Relaxed structures: Cs3K2AuAs2

The outermost plane of Au on both faces of a (11-20) film of Cs3K2AuAs2 was replaced by Cu, Ag or In. The film has 24 atoms in its cell. They relaxed, at the in-plane lattice that an earlier step gave it.

A (11-20) film of Cs3K2AuAs2, about 9 Å thick (on the ordered crystal's own axes), relaxed in PBEsol:
24
Lattice="9.7738 0.0003 0 -3.6248 9.6507 0 0 0 18.9521" pbc="T T F"
K 0.551 1.707 6.241
Cs 4.513 3.193 6.181
Cs 1.636 6.458 6.181
K 5.598 7.944 6.241
Au 4.887 0 6.565
As 7.207 0.921 6.693
As -1.058 8.73 6.693
Cs -1.812 4.825 6.82
Cs 0 0 9.476
Cs 3.471 1.372 9.476
K 7.235 2.629 9.476
As 0.717 4.018 9.476
Au 3.075 4.825 9.476
As 5.432 5.633 9.476
K -1.086 7.022 9.476
Cs 2.678 8.279 9.476
Cs -1.812 4.825 12.132
As 7.207 0.921 12.259
As -1.058 8.73 12.259
Au 4.887 0 12.387
K 0.551 1.707 12.711
K 5.598 7.944 12.711
Cs 4.513 3.193 12.772
Cs 1.636 6.458 12.772

A (11-20) film of Cs3K2AuAs2, about 9 Å thick (on the ordered crystal's own axes), relaxed in r2SCAN:
24
Lattice="9.7738 0.0003 0 -3.6248 9.6507 0 0 0 18.9521" pbc="T T F"
Cs 4.473 3.207 6.093
Cs 1.676 6.444 6.093
K 0.559 1.705 6.225
K 5.59 7.946 6.225
Au 4.887 0 6.499
As 7.205 0.948 6.635
As -1.056 8.703 6.635
Cs -1.812 4.825 6.756
Cs 0 0 9.476
Cs 3.529 1.385 9.476
K 7.266 2.663 9.476
As 0.718 3.99 9.476
Au 3.075 4.825 9.476
As 5.431 5.661 9.476
K -1.117 6.988 9.476
Cs 2.62 8.266 9.476
Cs -1.812 4.825 12.196
As 7.205 0.948 12.317
As -1.056 8.703 12.317
Au 4.887 0 12.453
K 0.559 1.705 12.727
K 5.59 7.946 12.727
Cs 4.473 3.207 12.859
Cs 1.676 6.444 12.859

A (11-20) film of Cs3K2AuAs2, about 9 Å thick (on the ordered crystal's own axes), with Cu for the outermost Au, relaxed in PBEsol:
24
Lattice="9.7738 0.0003 0 -3.6248 9.6507 0 0 0 19.5796" pbc="T T F"
Cs 4.44 2.991 6.315
Cs 1.709 6.66 6.315
K 0.449 1.743 6.623
K 5.7 7.908 6.623
Cu 4.887 0 6.956
As 7.096 0.744 7.029
As -0.947 8.907 7.029
Cs -1.812 4.825 7.204
Cs 0 0 9.79
Cs 3.526 1.461 9.79
K 7.134 2.543 9.79
As 0.703 4.03 9.79
Au 3.075 4.825 9.79
As 5.446 5.621 9.79
K -0.985 7.108 9.79
Cs 2.623 8.19 9.79
Cs -1.812 4.825 12.376
Cu 4.887 0 12.624
As 7.096 0.744 12.55
As -0.947 8.907 12.55
K 0.449 1.743 12.956
K 5.7 7.908 12.956
Cs 4.44 2.991 13.264
Cs 1.709 6.66 13.264

A (11-20) film of Cs3K2AuAs2, about 9 Å thick (on the ordered crystal's own axes), with Cu for the outermost Au, relaxed in r2SCAN:
24
Lattice="9.7738 0.0003 0 -3.6248 9.6507 0 0 0 19.5796" pbc="T T F"
Cs 4.391 3.003 6.233
Cs 1.758 6.648 6.233
K 0.453 1.738 6.61
K 5.696 7.913 6.61
Cu 4.887 0 6.885
As 7.09 0.773 6.975
As -0.941 8.878 6.975
Cs -1.812 4.825 7.124
Cs 0 0 9.79
Cs 3.59 1.466 9.79
K 7.182 2.589 9.79
As 0.701 4 9.79
Au 3.075 4.825 9.79
As 5.448 5.651 9.79
K -1.033 7.062 9.79
Cs 2.559 8.185 9.79
Cs -1.812 4.825 12.455
As 7.09 0.773 12.605
As -0.941 8.878 12.605
Cu 4.887 0 12.694
K 0.453 1.738 12.969
K 5.696 7.913 12.969
Cs 4.391 3.003 13.347
Cs 1.758 6.648 13.347

A (11-20) film of Cs3K2AuAs2, about 9 Å thick (on the ordered crystal's own axes), with Ag for the outermost Au, relaxed in PBEsol:
24
Lattice="9.7738 0.0003 0 -3.6248 9.6507 0 0 0 19.5796" pbc="T T F"
K 0.583 1.684 6.536
K 5.566 7.967 6.536
Cs 4.509 3.248 6.597
Cs 1.64 6.403 6.597
Ag 4.887 0 6.763
As 7.203 0.948 7.022
As -1.054 8.703 7.022
Cs -1.812 4.825 7.095
Cs 0 0 9.79
Cs 3.493 1.339 9.79
K 7.301 2.654 9.79
As 0.723 4.015 9.79
Au 3.075 4.825 9.79
As 5.426 5.636 9.79
K -1.152 6.997 9.79
Cs 2.656 8.312 9.79
Cs -1.812 4.825 12.485
As 7.203 0.948 12.558
As -1.054 8.703 12.558
Ag 4.887 0 12.817
K 0.583 1.684 13.044
Cs 4.509 3.248 12.982
Cs 1.64 6.403 12.982
K 5.566 7.967 13.044

A (11-20) film of Cs3K2AuAs2, about 9 Å thick (on the ordered crystal's own axes), with Ag for the outermost Au, relaxed in r2SCAN:
24
Lattice="9.7738 0.0003 0 -3.6248 9.6507 0 0 0 19.5796" pbc="T T F"
K 0.59 1.684 6.516
Cs 4.473 3.257 6.505
Cs 1.676 6.394 6.505
K 5.559 7.967 6.516
Ag 4.887 0 6.699
As 7.206 0.971 6.967
Cs -1.812 4.825 7.04
As -1.057 8.68 6.967
Cs 0 0 9.79
Cs 3.542 1.357 9.79
K 7.322 2.68 9.79
As 0.724 3.992 9.79
Au 3.075 4.825 9.79
As 5.425 5.659 9.79
K -1.173 6.971 9.79
Cs 2.607 8.294 9.79
Cs -1.812 4.825 12.54
As 7.206 0.971 12.613
As -1.057 8.68 12.613
Ag 4.887 0 12.881
K 0.59 1.684 13.064
Cs 4.473 3.257 13.074
Cs 1.676 6.394 13.074
K 5.559 7.967 13.064

A (11-20) film of Cs3K2AuAs2, about 9 Å thick (on the ordered crystal's own axes), with In for the outermost Au, relaxed in PBEsol:
24
Lattice="9.7738 0.0003 0 -3.6248 9.6507 0 0 0 19.5796" pbc="T T F"
In 4.887 0 5.578
K 0.607 1.657 6.5
K 5.542 7.994 6.5
Cs 4.438 3.307 6.829
Cs 1.711 6.344 6.829
Cs -1.812 4.825 6.905
As 7.069 0.894 7.09
As -0.92 8.757 7.09
Cs 0 0 9.79
Cs 3.611 1.255 9.79
K 7.405 2.743 9.79
As 0.741 3.964 9.79
Au 3.075 4.825 9.79
As 5.408 5.687 9.79
K -1.256 6.908 9.79
Cs 2.538 8.396 9.79
As 7.069 0.894 12.49
As -0.92 8.757 12.49
Cs -1.812 4.825 12.675
Cs 4.438 3.307 12.75
Cs 1.711 6.344 12.75
K 0.607 1.657 13.079
K 5.542 7.994 13.079
In 4.887 0 14.001

A (11-20) film of Cs3K2AuAs2, about 9 Å thick (on the ordered crystal's own axes), with In for the outermost Au, relaxed in r2SCAN:
24
Lattice="9.7738 0.0003 0 -3.6248 9.6507 0 0 0 19.5796" pbc="T T F"
In 4.887 0 5.397
K 0.572 1.651 6.441
K 5.577 8 6.441
Cs 4.408 3.272 6.742
Cs 1.741 6.379 6.742
Cs -1.812 4.825 6.942
As 7.059 0.871 7.017
As -0.91 8.78 7.017
Cs 0 0 9.79
Cs 3.622 1.279 9.79
K 7.388 2.7 9.79
As 0.726 3.979 9.79
Au 3.075 4.825 9.79
As 5.424 5.672 9.79
K -1.239 6.951 9.79
Cs 2.527 8.372 9.79
As 7.059 0.871 12.563
Cs -1.812 4.825 12.637
As -0.91 8.78 12.563
Cs 4.408 3.272 12.838
Cs 1.741 6.379 12.838
K 0.572 1.651 13.138
K 5.577 8 13.138
In 4.887 0 14.182
